Relaxed structures: Ni3V on amorphous ZrO2

The learned potential PET-MAD made the oxide and the electrode by melting and quenching. DFT then relaxed the atoms toward forces of 0.1 eV/Å.

A periodic stack of oxide and electrode (Ni78O84V26Zr42), relaxed in r2SCAN:
230
Lattice="10.5 0 0 0 10.5 0 0 0 25.2482" pbc="T T T"
Zr 1.7 8.272 0.23
Zr 9.239 0.603 0.317
Zr 1.806 3.031 0.284
Zr 7.045 3.242 0.589
Zr 9.394 5.976 0.685
O 0.374 9.783 0.912
O 2.952 4.528 0.978
O 2.986 9.635 0.999
O 0.283 1.841 1.14
O 5.605 9.934 1.145
O 0.401 4.394 1.244
O 5.852 7.357 1.245
O 0.556 6.965 1.302
O 3.175 7.052 1.263
O 2.964 1.693 1.406
O 5.561 4.644 1.64
O 5.592 2.018 1.68
O 8.202 1.878 1.822
O 8.266 4.598 1.773
O 8.313 9.836 1.834
O 8.556 7.118 2.14
Zr 1.583 0.392 2.229
Zr 4.323 8.596 2.268
Zr 1.864 5.594 2.422
Zr 6.778 0.463 2.648
Zr 9.863 3.121 2.737
Zr 6.767 6.187 2.735
Zr 4.981 3.314 3.256
O 0.969 2.019 3.503
Zr 8.995 8.663 3.454
O 2.808 9.829 3.522
O 5.027 7.149 3.621
O 0.269 4.811 3.712
O 5.319 9.812 3.695
O 3.336 4.637 3.754
O 2.288 7.095 3.812
O 0.183 9.945 3.821
O 6.296 4.663 4.108
O 6.271 1.887 4.15
O 3.611 2.094 4.239
O 7.506 7.452 4.282
O 9.021 2.235 4.425
O 7.77 10.05 4.389
O 10.238 7.551 4.819
Zr 1.564 8.666 4.948
Zr 3.94 0.296 5.238
Zr 3.781 6.301 5.185
Zr 0.177 1.252 5.29
Zr 6.109 8.537 5.266
O 3.875 8.596 5.561
Zr 2.781 3.354 5.737
Zr 10.433 5.641 5.655
Zr 7.484 1.345 5.754
O 8.579 4.987 5.847
O 1.881 0.052 5.865
O 2.02 5.347 5.965
O 5.619 6.733 6.098
O 0.801 2.967 6.187
O 4.486 4.419 6.162
Zr 6.587 4.941 6.237
O 5.884 10.462 6.192
O 9.237 0.711 6.536
O 3.766 1.749 6.711
O 6.991 2.942 6.905
Ni 10.183 8.097 6.909
Ni 1.992 6.872 7.118
Ni 4.037 8.274 7.52
Ni 1.64 9.409 7.591
Ni 8.544 5.357 7.854
Ni 7.989 7.85 7.892
Ni 3.533 0.237 8.086
Ni 5.137 2.088 8.085
Ni 0.238 3.449 8.095
Ni 4.195 4.304 8.135
V 5.997 9.95 8.145
Ni 8.719 10.37 8.12
Ni 0.478 0.929 8.52
Ni 10.458 6.36 8.481
Ni 2.5 2.554 8.712
V 7.57 3.406 8.725
Ni 6.318 5.53 8.937
Ni 3.949 6.42 9.045
V 1.785 5.118 9.142
V 10.218 8.752 9.139
Ni 1.832 7.756 9.256
Ni 6.891 1.168 9.543
Ni 5.942 7.786 9.465
Ni 9.227 2.019 9.68
V 3.768 8.868 9.751
Ni 7.801 9.205 9.821
Ni 9.627 4.465 9.936
V 8.374 6.724 9.931
Ni 2.066 0.044 9.952
V 4.125 1.388 10.04
Ni 5.688 3.393 10.04
V 1.029 2.457 10.458
Ni 3.494 4.205 10.453
Ni 10.279 0.082 10.686
Ni 5.672 9.893 10.664
Ni 0.275 6.728 10.853
Ni 7.373 4.994 11.075
V 5.142 5.99 11.135
Ni 2.752 6.583 11.122
Ni 7.683 2.722 11.309
Ni 1.222 4.603 11.33
Ni 9.343 8.576 11.548
V 7.983 0.145 11.552
V 1.472 8.837 11.562
V 5.718 1.617 11.813
Ni 6.967 7.965 11.794
Ni 4.547 8.106 11.916
Ni 3.629 10.37 11.894
Ni 9.733 1.87 12.126
Ni 3.426 2.412 12.175
Ni 1.543 0.853 12.268
V 9.453 4.189 12.33
Ni 5.349 4.01 12.358
Ni 8.918 6.372 12.401
Ni 3.084 4.781 12.826
Ni 5.841 10.095 13.01
Ni 1.102 3.068 13.12
Ni 6.766 5.871 13.237
V 10.153 10.333 13.225
Ni 0.084 7.76 13.349
V 2.341 7.117 13.377
Ni 0.569 5.358 13.537
Ni 7.64 1.268 13.598
Ni 7.376 3.658 13.592
Ni 8.152 9.368 13.767
Ni 4.554 6.466 13.887
Ni 5.388 2.104 14.033
Ni 4.021 8.873 14.041
Ni 1.742 9.503 14.045
V 3.433 0.739 14.116
Ni 6.329 7.982 14.242
Ni 9.523 2.657 14.41
Ni 2.987 2.942 14.552
Ni 8.572 7.164 14.616
V 4.948 4.297 14.745
Ni 0.931 1.269 14.759
Ni 2.602 5.417 15.042
Ni 9.041 4.871 15.095
V 6.136 0.011 15.29
V 9.015 0.592 15.512
V 0.869 3.791 15.541
Ni 0.411 6.468 15.541
V 10.334 8.754 15.451
V 6.777 5.872 15.69
V 7.332 2.805 15.752
Ni 2.503 7.831 15.763
V 4.927 8.071 16.039
Ni 3.666 10.055 16.084
V 7.594 8.81 16.26
Ni 4.939 1.825 16.368
Ni 2.471 1.637 16.506
Ni 4.347 5.967 16.522
Ni 1.273 10.096 16.554
Ni 3.384 3.765 16.699
Ni 9.503 2.544 16.921
Ni 5.704 4.037 17.021
V 9.047 6.977 17.028
Ni 1.791 5.459 17.221
Ni 7.414 0.846 17.266
Ni 8.012 4.582 17.319
Ni 9.455 9.702 17.44
Ni 6.473 7.225 17.638
Ni 0.873 7.825 17.552
Ni 5.554 9.721 17.583
O 1.864 0.773 18.143
Zr 1.821 2.809 18.714
O 9.904 6.9 18.762
O 6.794 1.153 19.046
O 10.268 2.901 18.959
O 2.362 7.847 18.959
O 1.57 4.931 19.082
O 8.216 4.433 19.293
Zr 2.549 9.769 19.35
O 4.685 9.973 19.425
O 4.37 5.079 19.478
O 6.557 7.122 19.519
Zr 8.261 2.354 19.585
Zr 10.107 5.107 19.792
Zr 6.283 5.162 19.835
O 3.18 2.219 20.109
Zr 2.929 6.248 20.135
O 0.636 9.78 20.236
Zr 5.167 1.417 20.333
Zr 9.753 8.247 20.338
O 8.054 9.273 20.388
O 6.402 3.12 20.587
Zr 6.012 8.722 20.572
O 0.958 6.787 21.052
O 8.88 6.479 21.198
O 4.198 7.668 21.19
O 8.755 1.516 21.422
O 6.181 0.109 21.549
O 10.427 4.252 21.538
O 2.869 9.977 21.473
O 2.613 4.867 21.698
O 1.072 1.848 21.874
O 6.157 5.53 21.854
O 4.639 2.242 22.149
Zr 0.923 10.375 22.227
Zr 2.755 2.911 22.305
O 9.793 9.018 22.307
Zr 8.107 10.202 22.38
O 8.047 3.969 22.617
O 6.913 8.276 22.588
Zr 5.965 3.661 22.81
Zr 1.012 5.693 22.765
Zr 9.698 2.799 22.882
Zr 7.871 6.179 22.908
Zr 3.586 8.554 22.948
O 9.974 0.735 23.609
O 1.14 3.717 23.718
O 4.17 4.34 23.746
O 1.855 9.405 23.753
O 9.803 5.74 23.905
O 2.221 6.959 23.854
O 4.739 9.88 23.948
O 2.906 1.84 24.148
O 4.875 7.31 24.1
O 5.937 2.197 24.432
O 7.691 10.194 24.407
O 6.595 4.875 24.53
O 8.733 2.617 24.749
O 7.983 7.197 24.761
Zr 6.423 8.552 24.795
Zr 4.451 0.982 25.224
Zr 4.552 5.617 25.235

A periodic stack of oxide and electrode (Ni78O84V26Zr42), relaxed in r2SCAN:
230
Lattice="10.5 0 0 0 10.5 0 0 0 25.6889" pbc="T T T"
O 10.318 8.355 0.119
Zr 6.56 8.231 0.151
Zr 7.762 1.696 0.386
Zr 3.898 10.296 0.37
Zr 3.504 3.198 0.635
O 0.163 5.212 0.627
O 7.246 10.216 0.732
O 6.857 3.508 1.118
O 5.819 6.426 1.095
O 1.574 2.519 1.25
Zr 9.698 6.758 1.229
O 2.07 10.067 1.333
O 9.436 2.696 1.429
O 4.862 8.787 1.39
O 4.419 1.385 1.731
O 10.043 0.111 1.826
O 2.353 7.362 1.756
O 3.822 4.668 1.99
O 7.907 8.019 2.004
Zr 4.206 7.048 2.311
O 8.5 5.443 2.425
O 7.444 1.464 2.579
Zr 8.19 9.897 2.581
Zr 0.552 1.812 2.807
Zr 7.933 3.497 2.905
Zr 1.522 8.755 2.963
O 10.251 7.531 3.124
Zr 5.423 1.16 3.59
O 6.399 9.912 3.733
O 5.831 3.218 3.845
O 3.394 8.601 3.774
O 2.219 2.838 3.943
O 9.749 2.957 3.922
O 1.124 0.188 3.986
Zr 3.648 4.343 3.965
O 4.983 6.144 4.116
O 2.343 5.807 4.234
Zr 8.635 6.53 4.151
O 8.948 9.985 4.528
O 7.905 4.519 4.769
O 3.855 0.752 4.923
O 7.382 7.649 5.22
O 1.223 8.476 5.326
O 6.564 1.328 5.545
O 9.992 5.868 5.459
Zr 3.321 9.365 5.686
Zr 7.168 9.883 5.745
O 4.182 3.536 5.799
Zr 9.816 3.705 5.842
Zr 0.035 10.246 5.827
Zr 2.37 2.165 5.941
Zr 1.434 6.373 5.857
Zr 5.532 6.929 5.897
O 0.252 1.8 6.038
Zr 6.424 3.388 5.955
O 5.302 8.989 6.07
O 1.36 4.191 6.275
O 3.417 7.183 6.398
O 2.061 0.158 6.768
O 6.361 5.33 6.77
O 8.264 3.143 6.951
O 8.793 10.012 7.045
Ni 4.123 3.417 7.693
Ni 3.689 0.732 7.937
Ni 1.85 4.757 8.064
V 3.2 6.772 8.241
Ni 5.37 5.56 8.405
Ni 9.968 9.62 8.482
Ni 7.706 6.006 8.626
Ni 7.576 10.076 8.599
Ni 8.795 3.814 8.679
Ni 5.987 7.991 8.829
V 1.692 10.327 8.778
Ni 10.105 1.653 8.873
Ni 10.179 5.823 8.928
Ni 1.164 7.722 8.949
Ni 2.249 2.451 8.962
V 5.227 2.025 9.056
Ni 3.446 8.864 9.105
Ni 5.338 10.291 9.337
V 8.756 7.898 9.623
Ni 0.429 3.709 9.791
Ni 6.675 3.813 9.772
V 3.907 4.382 9.8
Ni 1.958 5.594 10.311
Ni 4.253 6.783 10.303
Ni 6.967 1.344 10.411
Ni 9.032 0.186 10.496
Ni 3.459 0.902 10.464
V 6.527 6.662 10.626
Ni 0.358 9.229 10.639
V 0.87 1.31 10.728
Ni 8.605 5.265 10.79
Ni 6.892 9.3 10.769
V 8.85 2.773 10.878
Ni 0.011 6.855 11.071
Ni 4.915 2.75 11.161
V 2.29 7.884 11.229
Ni 4.414 9.103 11.236
Ni 2.442 3.223 11.275
Ni 6.305 4.654 11.928
Ni 8.796 8.445 11.92
Ni 0.186 4.388 12.035
Ni 3.921 5.123 12.035
Ni 2.143 10.082 11.987
Ni 5.496 0.491 12.152
V 7.884 0.248 12.532
Ni 10.277 0.072 12.659
Ni 6.943 2.418 12.665
Ni 1.724 6.214 12.803
Ni 7.433 6.61 12.847
Ni 4.094 7.317 12.822
V 3.38 1.579 12.863
Ni 1.074 2.08 12.927
V 6.099 8.518 12.902
Ni 9.287 2.24 13.126
Ni 8.397 4.365 13.12
Ni 0.493 8.389 13.081
V 9.677 6.445 13.184
Ni 4.84 3.299 13.394
Ni 2.42 4.053 13.514
Ni 3.999 9.778 13.583
Ni 5.529 5.698 13.972
Ni 8.822 9.238 14.186
Ni 1.806 0.074 14.274
V 0.192 4.043 14.339
Ni 2.383 8.184 14.367
Ni 6.176 10.147 14.487
Ni 7.804 1.256 14.68
Ni 3.225 6.015 14.829
Ni 6.442 3.458 15.045
Ni 0.667 6.486 14.964
V 10.176 0.962 15.091
Ni 1.878 2.384 15.094
V 7.918 5.531 15.1
Ni 7.013 7.761 15.065
Ni 4.698 7.872 15.13
Ni 4.196 1.306 15.212
Ni 8.845 3.225 15.339
V 3.921 3.874 15.372
V 0.517 9.047 15.816
Ni 9.13 7.449 15.971
V 3.408 9.599 15.97
Ni 1.694 4.574 16.121
V 5.654 5.804 16.301
V 8.211 9.809 16.312
Ni 6.293 1.325 16.46
Ni 1.742 0.661 16.627
Ni 9.905 5.004 16.555
Ni 5.769 9.531 16.681
V 2.016 7.133 16.845
Ni 8.585 1.618 16.989
V 0.313 2.755 17.062
Ni 2.947 2.704 17.157
Ni 7.541 4.096 17.153
V 5.29 3.229 17.317
Ni 3.611 5.276 17.444
Ni 4.401 7.755 17.567
Ni 10.26 0.024 17.748
Ni 4.175 0.667 17.704
V 8.415 6.168 17.841
V 7.004 7.921 17.786
Ni 10.349 8.029 17.877
Ni 2.068 9.401 18.143
Ni 5.876 5.892 18.575
O 2.111 6.176 18.613
Ni 1.887 1.299 18.89
O 0.574 2.859 18.968
Zr 7.297 0.162 19.092
O 4.95 3.082 19.143
O 3.487 8.556 19.202
Zr 0.51 4.969 19.27
O 9.64 6.559 19.289
O 5.303 0.352 19.448
O 7.441 8.633 19.43
O 9.421 0.127 19.536
O 7.777 2.193 19.594
Zr 6.674 3.827 19.951
Zr 3.221 6.821 20.224
Zr 9.668 2.134 20.378
O 4.822 5.534 20.414
Zr 3.713 10.277 20.427
Zr 3.576 3.442 20.629
Zr 0.38 9.526 20.628
O 2.681 1.646 20.659
O 9.757 4.179 20.73
O 2.071 4.854 20.823
Zr 8.184 7.148 20.752
O 1.571 7.743 21.116
O 7.348 5.239 21.238
O 5.418 3.29 21.596
O 9.378 8.629 21.583
O 7.247 0.02 21.693
O 10.444 0.833 21.723
O 6.538 7.648 21.831
O 4.199 8.621 21.758
O 2.044 10.018 21.879
O 8.55 2.377 22.196
O 4.524 0.664 22.446
Zr 5.645 5.971 22.491
O 3.513 6.321 22.636
O 9.072 6.333 22.6
O 3.131 3.191 22.73
Zr 8.75 4.299 22.791
Zr 5.922 9.467 22.75
Zr 8.779 0.431 23.026
Zr 2.438 8.257 22.968
Zr 2.468 1.176 23.11
Zr 1.964 4.992 23.268
O 0.218 4.055 23.388
Zr 5.317 2.553 23.512
O 6.683 4.441 23.47
O 10.441 9.631 23.645
O 1.122 6.898 23.692
Zr 9.497 7.833 23.85
O 7.783 9.07 23.917
O 6.821 1.49 24.222
O 5.872 6.806 24.283
O 1.159 1.596 24.499
O 2.486 9.766 24.463
O 5.21 9.435 24.663
O 3.849 1.577 24.818
O 8.622 3.862 24.867
O 9.319 1.034 24.966
O 4.94 3.919 25.053
O 2.235 4.219 25.066
O 8.258 6.723 25.365
Zr 0.145 3.428 25.486
Zr 6.759 5.056 25.483
Zr 0.511 10.31 25.543

A periodic stack of oxide and electrode (Ni78O84V26Zr42), relaxed in r2SCAN:
230
Lattice="10.5 0 0 0 10.5 0 0 0 25.6371" pbc="T T T"
Zr 1.666 5.431 0.021
Zr 8.198 9.28 0.008
O 4.538 10.129 0.067
Zr 3.859 8.254 0.172
Zr 7.827 2.519 0.285
O 0.753 0.321 0.385
Zr 1.961 1.989 0.524
O 5.992 1.536 0.76
O 6.287 4.178 0.835
O 8.534 0.62 0.883
O 4.775 6.43 0.906
O 2.305 7.083 1.241
O 6.584 8.87 1.151
O 7.797 6.513 1.307
O 0.119 5.811 1.408
Zr 4.673 3.311 1.639
O 2.357 3.992 1.55
O 3.411 1.165 1.85
O 9.366 8.842 1.773
Zr 5.279 0.029 2.096
Zr 8.903 5 2.135
Zr 9.992 0.378 2.242
O 8.564 2.925 2.239
O 4.059 8.765 2.285
O 0.963 1.786 2.49
Zr 0.531 7.538 2.512
Zr 7.593 7.977 2.849
Zr 3.982 6.72 2.876
O 1.028 9.537 3.026
O 5.471 2.129 3.07
O 6.012 6.798 3.221
O 4.24 4.616 3.259
O 9.368 6.854 3.422
O 6.883 9.97 3.361
Zr 2.362 0.578 3.576
Zr 1.757 4.133 3.721
O 10.275 4.1 3.725
O 1.913 6.419 3.73
O 9.284 0.873 4.134
O 7.573 4.66 4.052
O 2.85 2.522 4.229
O 4.225 0.105 4.329
Zr 8.599 2.882 4.412
Zr 4.846 2.656 4.924
O 4.236 6.793 4.994
O 7.492 8.017 4.969
Zr 6.203 5.903 5.06
O 6.914 1.821 5.247
Zr 7.289 10.319 5.283
O 1.736 0.365 5.54
O 2.002 4.614 5.733
Zr 2.344 6.588 5.879
O 5.393 4.277 5.964
O 9.646 2.617 6.183
O 0.374 7.142 6.212
O 9.12 9.749 6.176
Zr 10.479 0.809 6.408
Zr 8.944 7.581 6.395
Zr 3.879 10.232 6.356
O 5.823 9.704 6.514
O 4.198 1.702 6.584
O 7.503 6.033 6.682
O 2.758 8.524 6.695
Ni 1.935 4.502 7.748
Ni 5.352 4.073 7.91
Ni 9.603 2.966 8.101
Ni 8.828 9.761 8.076
Ni 3.231 2.119 8.152
Ni 8.768 5.408 8.15
Ni 3.878 6.034 8.153
Ni 0.488 6.877 8.175
Ni 6.557 8.824 8.158
V 6.583 6.519 8.332
Ni 1.614 0.471 8.474
V 2.38 8.519 8.481
Ni 7.779 1.36 8.793
Ni 0.323 9.143 9.344
Ni 3.894 10.428 9.272
Ni 1.254 2.737 9.401
V 0.124 4.907 9.386
V 8.785 7.666 9.419
Ni 4.42 8.008 9.447
Ni 5.283 2.03 9.479
Ni 7.179 3.661 9.506
V 3.525 3.972 9.463
V 9.989 0.909 9.618
Ni 5.372 5.409 9.994
V 2.442 6.226 9.97
Ni 6.066 10.195 10.008
Ni 8.039 5.671 10.406
Ni 8.392 9.797 10.374
Ni 9.495 3.096 10.506
Ni 0.243 7.181 10.643
Ni 6.509 7.72 10.556
V 2.184 0.1 10.688
V 7.165 1.631 10.929
Ni 3.135 2.368 11.077
Ni 2.383 8.377 11.14
Ni 5.563 3.392 11.481
V 1.294 4.078 11.541
Ni 0.778 1.629 11.57
Ni 4.399 6.852 11.611
V 4.612 9.138 11.602
Ni 0.046 9.587 11.694
Ni 4.921 0.936 11.799
Ni 3.561 4.724 11.834
Ni 9.887 5.361 11.812
Ni 8.468 7.793 11.904
Ni 8.976 1.035 12.119
V 6.471 5.624 12.081
Ni 7.865 3.67 12.168
Ni 6.933 9.859 12.277
Ni 1.757 6.389 12.388
Ni 2.83 0.756 12.943
Ni 9.934 3.099 13.034
Ni 6.647 1.574 13.317
V 10.258 7.564 13.263
Ni 6.29 7.703 13.26
Ni 1.836 2.829 13.406
V 1.847 9.229 13.358
Ni 4.333 3.169 13.498
Ni 8.357 5.889 13.546
Ni 0.344 0.746 13.737
Ni 3.624 7.534 13.659
Ni 9.018 9.642 13.655
Ni 4.737 9.705 13.805
Ni 5.025 5.607 13.915
Ni 0.355 5.06 13.96
V 2.738 5.035 14.128
V 6.651 3.679 14.23
Ni 8.68 1.512 14.61
V 4.517 1.277 14.773
Ni 1.513 7.064 14.792
Ni 6.904 10.043 14.802
Ni 8.767 4.087 15.076
Ni 8.15 7.903 15.054
Ni 2.159 0.808 15.24
V 0.317 2.92 15.293
Ni 6.89 5.848 15.431
Ni 3.021 8.969 15.444
Ni 0.427 9.214 15.383
Ni 2.804 3.077 15.508
V 5.394 7.855 15.453
Ni 6.458 1.812 15.837
V 9.81 6.233 15.755
V 4.907 4.199 15.931
Ni 3.595 6.374 15.984
Ni 0.054 0.846 16.254
Ni 1.421 5.089 16.279
V 8.586 10.237 16.375
Ni 5.097 10.108 16.464
Ni 8.707 2.203 16.898
Ni 4.144 1.842 17.048
Ni 7.049 3.963 17.002
V 1.571 7.761 17.027
Ni 9.849 4.248 17.149
Ni 9.605 8.065 17.067
V 2.765 10.391 17.218
Ni 8.176 6.098 17.395
Ni 5.584 6.17 17.433
V 7.146 8.36 17.448
Ni 3.193 4.117 17.522
Ni 4.016 8.227 17.548
V 1.299 2.452 17.625
Ni 0.643 9.77 17.974
O 7.867 10.151 18.223
Ni 2.659 6.337 18.332
O 7.531 2.452 18.446
Ni 10.407 6.174 18.407
Zr 6.132 0.84 18.509
O 5.877 6.108 19.337
Zr 5.144 4.174 19.353
O 3.123 4.451 19.376
O 0.581 2.653 19.497
O 7.291 8.088 19.459
O 4.971 2.138 19.668
O 1.353 6.521 19.824
Zr 5.166 8.001 19.841
Zr 8.842 3.016 19.9
O 0.365 9.633 19.87
O 9.74 4.92 20.033
O 5.423 10.05 20.047
Zr 8.783 9.433 20.087
O 7.171 4.187 20.39
Zr 7.913 6.204 20.448
O 9.147 1.036 20.498
Zr 1.366 4.486 20.482
Zr 1.798 8.286 20.774
Zr 0.941 1.026 20.861
O 2.619 10.236 20.948
O 9.305 7.6 21.033
Zr 4.345 0.976 21.3
O 2.572 2.232 21.322
O 3.702 7.593 21.291
O 4.95 4.633 21.388
O 6.575 1.543 21.662
O 6.254 7.251 21.681
O 7.947 9.592 21.941
O 2.546 5.067 21.993
O 8.56 3.057 22.123
O 0.635 3.459 22.257
Zr 6.407 3.528 22.354
O 0.905 8.285 22.492
O 0.034 0.485 22.557
O 8.631 5.591 22.565
Zr 8.328 1.066 22.734
Zr 4.289 6.052 22.68
O 4.493 2.471 22.862
O 4.853 10.256 22.92
Zr 6.308 8.787 23.038
Zr 9.63 7.324 23.143
Zr 2.538 3.279 23.248
Zr 9.697 4.033 23.678
O 5.934 5.074 23.708
O 2.305 1.236 24.113
O 6.754 2.453 24.111
Zr 1.093 10.019 24.135
O 0.223 5.935 24.17
O 5.02 7.532 24.178
O 7.158 10.381 24.232
O 3.178 5.236 24.323
O 7.654 7.642 24.281
O 9.235 2.094 24.389
Zr 5.078 1.217 24.512
O 9.856 8.934 24.499
O 2.357 8.612 24.639
O 1.112 3.529 24.887
O 3.832 2.705 25.404
Zr 6.419 6.028 25.447
O 8.706 4.395 25.561

A periodic stack of oxide and electrode (Ni78O84V26Zr42), relaxed in r2SCAN:
230
Lattice="10.5 0 0 0 10.5 0 0 0 25.7404" pbc="T T T"
O 4.561 2.518 0.116
O 2.51 0.542 0.439
Zr 6.873 5.735 0.41
Zr 3.87 7.408 0.4
Zr 8.919 9.176 0.463
Zr 9.841 4.156 0.606
O 4.851 9.24 0.741
O 8.474 2.443 0.764
O 1.063 2.822 0.763
O 2.078 8.336 1.066
O 0.001 0.109 1.23
Zr 6.441 2.286 1.286
O 0.718 5.368 1.26
O 7.376 8.055 1.272
O 5.17 6.263 1.478
O 3.148 4.091 1.73
O 9.957 7.991 1.651
O 6.268 4.17 1.854
O 8.373 5.509 1.927
O 7.889 10.483 1.907
O 5.212 1.003 2.2
Zr 1.961 10.02 2.238
Zr 1.166 6.911 2.416
Zr 6.068 9.57 2.424
Zr 9.389 1.357 2.62
O 9.867 3.386 2.727
O 3.345 7.08 2.805
Zr 1.578 3.325 2.931
Zr 4.247 5.148 3.052
Zr 8.455 7.4 3.063
O 1.155 1.228 3.284
O 7.465 2.228 3.294
O 3.825 9.8 3.407
Zr 7.705 4.303 3.508
O 1.906 5.223 3.636
O 6.4 8.055 3.708
O 3.542 2.885 3.837
O 1.439 8.801 3.767
O 10.315 6.818 3.896
O 5.788 4.517 4.266
Zr 4.363 1.186 4.422
O 8.787 8.868 4.436
O 6.313 0.099 4.485
O 8 6.016 4.524
O 9.407 1.142 4.646
Zr 3.38 8.049 4.693
O 1.054 3.254 5.064
O 3.845 5.906 5.093
Zr 7.553 1.656 5.434
O 8.082 3.643 5.541
Zr 0.862 1.227 5.572
Zr 10.331 8.022 5.618
Zr 6.899 8.815 5.624
O 2.841 0.648 5.656
Zr 1.764 5.184 5.696
O 5.51 2.306 5.832
O 1.878 7.409 5.944
O 4.864 8.579 5.933
Zr 5.042 4.44 6.191
O 10.361 5.837 6.297
O 0.234 9.885 6.439
Zr 8.326 5.485 6.575
O 8.445 7.666 6.607
O 7.647 0.036 6.723
O 3.094 4.042 6.725
O 6.298 5.898 6.731
Ni 1.562 2.925 7.541
Ni 2.86 0.803 7.712
Ni 9.383 0.154 7.83
Ni 5.244 2.094 7.826
Ni 9.665 2.814 7.894
Ni 5.213 8.704 7.886
Ni 1.758 7.216 8.028
Ni 0.245 5.105 8.096
Ni 1.038 9.595 8.243
V 6.817 0.049 8.433
Ni 7.784 8.023 8.369
Ni 7.436 3.51 8.471
Ni 2.733 4.791 8.513
Ni 6.339 6.137 8.668
V 0.634 1.521 9.104
Ni 3.969 6.625 9.091
Ni 8.74 5.793 9.222
Ni 3.134 8.766 9.245
Ni 4.649 0.194 9.293
V 3.313 2.526 9.329
Ni 5.032 4.246 9.27
V 10.005 7.852 9.433
Ni 8.496 1.434 9.728
V 6.17 2.322 9.943
Ni 1.043 3.769 9.889
V 1.324 6.179 10.004
V 5.768 8.384 10.036
V 9.222 3.737 10.089
Ni 8.006 9.495 10.121
Ni 2.27 0.249 10.16
Ni 10.258 10.22 10.164
Ni 7.246 4.582 10.648
Ni 7.627 7.138 10.819
Ni 5.368 6.051 10.912
Ni 3.103 4.715 11.028
Ni 1.451 8.537 11.039
Ni 4.253 1.65 11.221
V 6.306 0.36 11.287
V 3.486 7.272 11.265
Ni 1.975 2.306 11.423
Ni 4.11 9.556 11.383
Ni 9.838 6.075 11.451
Ni 10.095 2.215 11.562
Ni 5.273 3.775 11.732
Ni 9.581 8.524 11.735
Ni 8.759 0.294 11.95
Ni 7.429 2.428 12.043
V 0.754 0.084 12.223
V 0.748 4.213 12.284
Ni 7.221 8.978 12.39
Ni 1.663 6.389 12.482
Ni 8.9 4.185 12.727
Ni 6.894 5.679 12.673
Ni 2.983 0.605 12.802
Ni 5.328 7.689 12.795
V 3.429 3.331 13.159
Ni 3.868 5.829 13.303
V 8.48 7.175 13.333
Ni 2.853 8.568 13.286
Ni 5.232 1.857 13.437
Ni 0.463 8.152 13.633
V 4.964 9.844 13.634
Ni 7.151 0.523 13.698
Ni 9.188 1.846 13.74
Ni 1.225 2.165 13.735
Ni 5.696 4.249 14.021
Ni 10.325 5.837 13.99
V 9.325 9.794 14.104
Ni 1.902 4.634 14.393
Ni 1.401 10.279 14.415
V 7.244 2.739 14.841
Ni 8.098 5.203 14.845
V 6.091 6.454 14.819
Ni 6.873 8.8 14.777
V 3.234 1.274 14.947
V 10.209 3.559 14.977
V 2.032 6.919 15.012
Ni 4.29 7.811 15.072
Ni 5.582 0.517 15.591
Ni 10.422 1.197 15.651
Ni 4.732 2.909 15.657
V 9.361 7.696 15.69
Ni 3.992 5.254 15.765
V 8.013 0.244 15.937
Ni 2.249 2.949 16.008
Ni 3.285 9.742 15.964
Ni 0.994 8.781 16.07
Ni 10.046 5.48 16.372
Ni 6.25 4.593 16.492
Ni 8.454 3.737 16.738
Ni 1.815 5.239 16.786
Ni 5.506 6.895 16.99
Ni 6.639 2.135 17.051
Ni 3.008 7.494 17.131
Ni 7.469 8.421 17.12
V 1.495 0.55 17.175
Ni 3.936 1.314 17.189
V 7.904 6.117 17.207
Ni 9.619 9.713 17.157
Ni 0.291 3.271 17.276
V 5.22 9.283 17.262
Ni 9.041 1.672 17.446
Ni 0.515 7.131 17.771
Ni 7.427 0.06 18.134
O 1.426 0.624 18.983
O 7.981 5.67 19.027
O 2.291 7.81 19.013
O 4.635 9.245 19.137
O 0.622 3.46 19.243
Zr 5.983 5.348 19.398
O 3.596 2.508 19.506
Zr 3.519 0.496 19.632
Zr 2.534 4.093 19.551
O 3.952 5.585 19.569
O 0.1 6.434 19.656
Zr 9.576 4.665 19.781
Zr 10.059 1.153 19.93
O 7.906 0.304 19.985
O 8.675 2.772 20.081
O 6.029 7.218 20.169
Zr 3.88 7.561 20.261
Zr 6.441 9.388 20.325
Zr 0.795 8.144 20.451
O 5.43 0.71 20.665
O 6.196 3.947 20.847
O 10.17 9.813 20.85
O 2.501 9.765 20.916
Zr 7.035 1.962 21.009
O 0.544 1.924 21.484
O 2.169 4.463 21.543
O 2.34 7.393 21.715
O 9.658 4.69 21.85
O 4.801 8.756 21.813
O 7.481 8.879 22.099
O 10.225 7.727 22.237
O 4.74 6.136 22.263
O 8.433 1.011 22.433
Zr 0.734 3.451 22.654
O 7.367 5.958 22.808
Zr 9.375 9.607 22.834
O 6.536 2.507 22.915
Zr 6.088 7.563 22.93
Zr 2.816 9.412 22.879
Zr 5.853 4.41 23.018
Zr 2.834 5.946 23.246
Zr 9.439 6.212 23.338
O 1.007 10.122 23.636
O 4.039 0.216 23.652
O 3.957 4.189 23.675
O 0.861 5.391 23.731
O 1.918 2.468 24.081
O 3.325 7.87 24.104
Zr 7.995 1.927 24.263
O 9.871 2.885 24.356
O 8.896 8.196 24.372
O 9.242 0.258 24.727
O 6.699 4.091 24.913
O 5.8 7.002 24.851
Zr 0.73 1.113 25.126
O 8.879 5.542 25.181
O 6.545 0.951 25.348
O 3.015 5.718 25.361
Zr 4.466 0.522 25.501
Zr 2.963 3.649 25.508
